Relaxed point defects in SnGeO4 (Cmmm)

Each is one defect in a periodic cell, named by the atoms that it adds and removes. Nearby atoms may have rearranged, and its site needn't be the most stable one. Unless it was free, the lattice is the bulk crystal's, which may come from another functional.

Ga in place of one Ge atom (GaGe12O52Sn13, charge +1), loosely relaxed in r2SCAN:
78
Lattice="-6.4285 6.5439 3.0433 3.2143 3.2719 9.1299 3.2143 9.8159 0" pbc="T T T"
Ge -0.002 3.268 1.531
O 1.333 6.534 1.509
Ge -0.013 9.79 1.509
O 1.97 9.793 1.502
O -1.902 3.345 1.567
O -1.377 6.452 1.571
O 0.004 2.026 3.019
O 0.025 4.447 3.046
Sn 0.048 6.529 3.047
O -3.155 7.777 2.985
O 0.031 8.604 3.028
Sn -3.22 9.82 3.036
O 0.055 10.958 3.04
O -3.258 14.267 3.018
O -3.549 5.345 3.064
Sn 3.096 9.803 3.135
O -3.21 11.879 3.051
Sn -0.049 12.975 3.055
O -4.607 5.914 3.998
Ge -3.219 13.088 4.55
O 1.324 13.132 4.539
Ge -0.009 3.287 4.583
O 1.849 3.312 4.563
O -1.226 6.503 4.574
O 1.385 6.585 4.572
O -4.549 9.792 4.566
O -1.888 9.791 4.565
Ge -0.032 9.793 4.599
O 1.83 9.792 4.642
O -1.345 13.027 4.581
Ga -3.026 6.755 4.707
O -3.172 14.326 6.045
O 0 4.476 6.106
Sn 0.054 6.54 6.114
O 3.226 7.754 6.104
O -0.026 8.613 6.11
Sn 3.221 9.822 6.124
Sn -3.228 9.88 6.094
O -0.008 11.043 6.079
O -3.234 11.929 6.086
O 3.193 11.891 6.084
Sn 0.011 13.149 6.097
O -3.274 7.833 6.208
O 0.026 15.193 6.185
Ge 3.23 6.536 7.613
O -1.318 6.573 7.626
Ge -0.016 9.846 7.592
O 1.86 9.814 7.621
O 4.53 9.8 7.643
O -1.885 9.881 7.606
Ge -3.193 13.099 7.631
O -1.339 13.096 7.611
O 1.351 13.094 7.622
Ge 3.21 13.097 7.618
O 5.078 13.075 7.594
O -1.913 16.363 7.603
Ge 0.001 16.373 7.638
O 1.362 6.537 7.65
Sn -0.005 6.581 9.149
O 3.214 7.717 9.144
O -0.03 8.661 9.137
Sn -3.241 9.821 9.101
O 0.036 11.073 9.095
O -3.227 11.895 9.14
Sn 0.001 13.13 9.128
O -0.028 15.177 9.147
O 3.242 5.301 9.179
Sn 3.17 9.79 9.155
O 3.221 11.874 9.15
O 3.261 14.29 9.158
O -0.024 17.567 9.151
O -1.889 9.901 10.589
Ge -0.025 9.95 10.585
O -1.339 13.085 10.649
O 1.342 13.127 10.649
O 1.857 16.328 10.655
Ge -0.027 16.351 10.657
Sn -3.205 9.782 12.11
